Relaxed structures: Pnma BaBr2(100) on R-3c Al2O3(01-12)

1 cell of BaBr2(100) on 2 of Al2O3(01-12), with [010] along [2-1-10]; the film is strained by +3.1% and −3.9% in the plane and +0.9% along its normal. The learned potential PET-MAD placed the film on the substrate, for up to three pairs of terminations. DFT then relaxed up to 6 Å on each side of the interface, with the rest of the substrate held and the rest of the film rigid, and the same atoms of each slab alone.

The interface (40 Al, 10 Ba, 20 Br and 60 O atoms), relaxed in r2SCAN+rVV10:
130
Lattice="4.7491 0 0 0 10.229 0 0 0 51.2" pbc="T T F"
O 3.141 1.017 6.888
O 3.983 3.575 6.889
O 3.141 6.132 6.888
O 3.983 8.689 6.889
Al 4.614 0.123 7.297
Al 2.51 2.68 7.297
Al 4.614 5.237 7.297
Al 2.51 7.795 7.297
O 0.93 1.597 7.803
O 1.445 4.154 7.803
O 0.93 6.712 7.803
O 1.445 9.268 7.803
Al 2.357 0.474 8.578
Al 0.019 3.032 8.579
Al 2.357 5.589 8.578
Al 0.019 8.146 8.579
O 3.11 2.291 9.027
O 4.014 4.849 9.028
O 3.11 7.406 9.027
O 4.014 9.964 9.028
O 1.638 0.562 10.304
O 0.736 3.118 10.304
O 1.638 5.676 10.304
O 0.736 8.232 10.304
Al 2.376 2.348 10.69
Al 4.748 4.905 10.691
Al 2.376 7.463 10.69
Al 4.748 10.02 10.691
O 3.829 1.233 11.398
O 3.295 3.791 11.398
O 3.829 6.348 11.398
O 3.295 8.905 11.398
Al 2.375 0.119 12.105
Al 0 2.676 12.105
Al 2.375 5.233 12.105
Al 0 7.79 12.105
O 1.647 1.909 12.461
O 0.727 4.466 12.461
O 1.647 7.023 12.461
O 0.727 9.58 12.461
O 3.102 0.206 13.806
O 4.022 2.763 13.806
O 3.102 5.32 13.806
O 4.022 7.878 13.806
Al 2.375 1.996 14.161
Al 0 4.553 14.161
Al 2.375 7.11 14.161
Al 0 9.668 14.161
O 0.92 0.881 14.869
O 1.454 3.438 14.869
O 0.92 5.995 14.869
O 1.454 8.553 14.869
Al 0 2.323 15.577
Al 2.375 4.881 15.577
Al 0 7.438 15.577
Al 2.375 9.995 15.577
O 3.102 1.556 15.933
O 4.022 4.114 15.933
O 3.102 6.671 15.933
O 4.022 9.228 15.933
O 0.727 2.411 17.278
O 1.647 4.968 17.278
O 0.727 7.525 17.278
O 1.647 10.082 17.278
Al 2.375 1.643 17.633
Al 0 4.201 17.633
Al 2.375 6.758 17.633
Al 0 9.315 17.633
O 3.83 0.527 18.334
O 3.292 3.082 18.325
O 3.829 5.646 18.328
O 3.299 8.199 18.33
Al 2.366 4.524 19.023
Al 2.378 9.64 19.044
Al 4.746 1.966 19.055
Al 4.746 7.087 19.052
O 1.644 1.198 19.436
O 0.726 3.754 19.414
O 1.645 6.324 19.424
O 0.742 8.867 19.43
O 4.008 2.045 20.74
O 3.105 4.579 20.674
O 4.026 7.163 20.744
O 3.127 9.676 20.706
Al 4.734 3.825 21.128
Al 2.361 6.425 21.141
Al 2.353 1.295 21.165
Al 0.032 8.94 21.157
O 0.902 5.268 21.847
O 0.928 0.152 21.898
O 1.402 2.742 21.892
O 1.442 7.844 21.943
Al 2.437 4.218 22.348
Al 2.514 9.317 22.41
Al 4.631 6.718 22.534
Al 4.637 1.64 22.55
O 3.126 0.743 22.823
O 3.1 5.857 22.799
O 3.883 3.338 22.91
O 3.977 8.42 22.95
Br 0.858 1.618 24.847
Br 0.81 5.904 24.954
Ba 3.326 3.679 25.778
Ba 0.615 8.816 26.205
Br 3.071 0.493 27.069
Br 3.116 6.745 27.816
Br 0.793 3.365 28.283
Br 0.734 9.353 29.415
Ba 3.117 1.144 30.21
Ba 0.742 6.259 30.251
Br 3.117 4.255 31.11
Br 3.117 8.383 32.073
Br 0.74 1.572 32.54
Br 0.74 5.703 33.508
Ba 3.115 3.702 34.365
Ba 0.741 8.816 34.407
Br 3.114 0.59 35.263
Br 3.115 6.691 36.232
Br 0.742 3.272 36.698
Br 0.742 9.371 37.662
Ba 3.117 1.144 38.522
Ba 0.742 6.259 38.562
Br 3.118 4.231 39.372
Br 3.116 8.412 40.413
Br 0.744 1.607 40.963
Br 0.744 5.587 41.794
Ba 3.118 3.644 42.533
Ba 0.742 8.765 42.923
Br 3.118 0.712 43.937
Br 3.117 6.945 44.272

The strained slab of Pnma BaBr2(100) alone (10 Ba and 20 Br atoms), relaxed in r2SCAN+rVV10:
30
Lattice="4.7491 0 0 0 10.229 0 0 0 33.6" pbc="T T F"
Br 0.738 1.83 6.915
Br 0.754 5.829 7.254
Ba 3.115 3.649 8.266
Ba 0.743 8.757 8.655
Br 3.117 0.466 9.39
Br 3.119 6.718 10.229
Br 0.737 3.286 10.777
Br 0.741 9.35 11.812
Ba 3.113 1.148 12.623
Ba 0.738 6.263 12.664
Br 3.113 4.26 13.524
Br 3.114 8.387 14.486
Br 0.737 1.577 14.953
Br 0.736 5.708 15.921
Ba 3.111 3.707 16.778
Ba 0.737 8.82 16.82
Br 3.111 0.595 17.677
Br 3.111 6.695 18.645
Br 0.738 3.277 19.111
Br 0.738 9.376 20.075
Ba 3.113 1.148 20.935
Ba 0.738 6.263 20.975
Br 3.114 4.236 21.785
Br 3.113 8.416 22.826
Br 0.74 1.612 23.377
Br 0.74 5.592 24.208
Ba 3.114 3.648 24.946
Ba 0.739 8.77 25.336
Br 3.115 0.717 26.351
Br 3.114 6.95 26.685

The interface (40 Al, 10 Ba, 20 Br and 60 O atoms), relaxed in r2SCAN+rVV10:
130
Lattice="4.7491 0 0 0 10.229 0 0 0 51.84" pbc="T T F"
O 3.141 1.017 6.529
O 3.983 3.575 6.531
O 3.141 6.132 6.529
O 3.983 8.689 6.531
Al 4.614 0.123 6.938
Al 2.51 2.68 6.938
Al 4.614 5.237 6.938
Al 2.51 7.795 6.938
O 0.93 1.597 7.444
O 1.445 4.154 7.444
O 0.93 6.712 7.444
O 1.445 9.268 7.444
Al 2.357 0.474 8.219
Al 0.019 3.032 8.22
Al 2.357 5.589 8.219
Al 0.019 8.146 8.22
O 3.11 2.291 8.668
O 4.014 4.849 8.669
O 3.11 7.406 8.668
O 4.014 9.964 8.669
O 1.638 0.562 9.945
O 0.736 3.118 9.945
O 1.638 5.676 9.945
O 0.736 8.232 9.945
Al 2.376 2.348 10.331
Al 4.748 4.905 10.332
Al 2.376 7.463 10.331
Al 4.748 10.02 10.332
O 3.829 1.233 11.039
O 3.295 3.791 11.039
O 3.829 6.348 11.039
O 3.295 8.905 11.039
Al 2.375 0.119 11.747
Al 0 2.676 11.747
Al 2.375 5.233 11.747
Al 0 7.79 11.747
O 1.647 1.909 12.102
O 0.727 4.466 12.102
O 1.647 7.023 12.102
O 0.727 9.58 12.102
O 3.102 0.206 13.447
O 4.022 2.763 13.447
O 3.102 5.32 13.447
O 4.022 7.878 13.447
Al 2.375 1.996 13.803
Al 0 4.553 13.803
Al 2.375 7.11 13.803
Al 0 9.668 13.803
O 0.92 0.881 14.511
O 1.454 3.438 14.511
O 0.92 5.995 14.511
O 1.454 8.553 14.511
Al 0 2.323 15.219
Al 2.375 4.881 15.219
Al 0 7.438 15.219
Al 2.375 9.995 15.219
O 3.102 1.556 15.574
O 4.022 4.114 15.574
O 3.102 6.671 15.574
O 4.022 9.228 15.574
O 0.727 2.411 16.919
O 1.647 4.968 16.919
O 0.727 7.525 16.919
O 1.647 10.082 16.919
Al 2.375 1.643 17.274
Al 0 4.201 17.274
Al 2.375 6.758 17.274
Al 0 9.315 17.274
O 3.826 0.527 17.968
O 3.294 3.084 17.967
O 3.83 5.642 17.971
O 3.295 8.199 17.973
Al 4.746 1.969 18.672
Al 2.375 4.528 18.68
Al 4.748 7.081 18.692
Al 2.373 9.638 18.678
O 1.634 1.2 19.069
O 0.734 3.754 19.068
O 1.644 6.316 19.073
O 0.733 8.873 19.074
O 4.006 2.018 20.337
O 3.109 4.572 20.343
O 3.106 9.709 20.349
O 4.022 7.144 20.368
Al 2.349 1.286 20.781
Al 0.016 3.859 20.784
Al 2.363 6.404 20.802
Al 0.007 8.929 20.8
O 0.929 5.274 21.539
O 0.923 0.165 21.564
O 1.444 2.715 21.558
O 1.439 7.849 21.56
Al 4.609 1.641 22.038
Al 2.499 4.199 22.075
Al 2.494 9.314 22.059
Al 4.634 6.746 22.165
O 3.136 0.755 22.512
O 3.992 3.303 22.476
O 3.119 5.862 22.471
O 3.96 8.437 22.498
Br 0.632 6.475 24.623
Br 2.73 3.684 25.469
Ba 2.976 6.895 26.503
Ba 0.36 2.122 26.651
Br 0.514 9.215 27.199
Br 0.427 4.968 28.388
Br 2.784 1.532 28.939
Br 2.814 7.688 29.736
Ba 0.43 9.685 30.642
Ba 2.804 4.571 30.682
Br 0.43 2.567 31.542
Br 0.431 6.695 32.505
Br 2.803 10.113 32.971
Br 2.803 4.016 33.94
Ba 0.429 2.014 34.796
Ba 2.804 7.128 34.838
Br 0.428 9.131 35.695
Br 0.429 5.003 36.663
Br 2.804 1.585 37.13
Br 2.805 7.683 38.093
Ba 2.804 4.571 38.993
Ba 0.43 9.685 38.953
Br 0.431 2.56 39.936
Br 0.432 6.701 40.703
Br 2.805 10.075 41.31
Br 2.803 4.13 42.377
Ba 2.807 7.256 42.939
Ba 0.436 1.796 43.281
Br 0.433 8.708 44.376
Br 2.81 1.795 45.27

The strained slab of Pnma BaBr2(100) alone (10 Ba and 20 Br atoms), relaxed in r2SCAN+rVV10:
30
Lattice="4.7491 0 0 0 10.229 0 0 0 34.56" pbc="T T F"
Br 0.366 6.819 6.868
Br 2.735 3.638 7.777
Ba 2.74 6.912 8.84
Ba 0.36 2.188 9.186
Br 0.36 9.279 9.694
Br 0.359 5.016 10.812
Br 2.734 1.602 11.416
Br 2.733 7.71 12.167
Ba 2.732 4.598 13.145
Ba 0.358 9.712 13.104
Br 0.358 2.595 14.005
Br 0.358 6.722 14.967
Br 2.731 10.141 15.434
Br 2.73 4.043 16.402
Ba 0.356 2.042 17.259
Ba 2.731 7.156 17.301
Br 0.356 9.159 18.158
Br 0.356 5.03 19.126
Br 2.732 1.612 19.592
Br 2.732 7.711 20.556
Ba 0.358 9.712 21.416
Ba 2.732 4.598 21.456
Br 0.359 2.587 22.399
Br 0.359 6.729 23.166
Br 2.732 10.102 23.773
Br 2.73 4.157 24.84
Ba 2.734 7.283 25.402
Ba 0.363 1.823 25.743
Br 0.36 8.736 26.839
Br 2.738 1.823 27.733
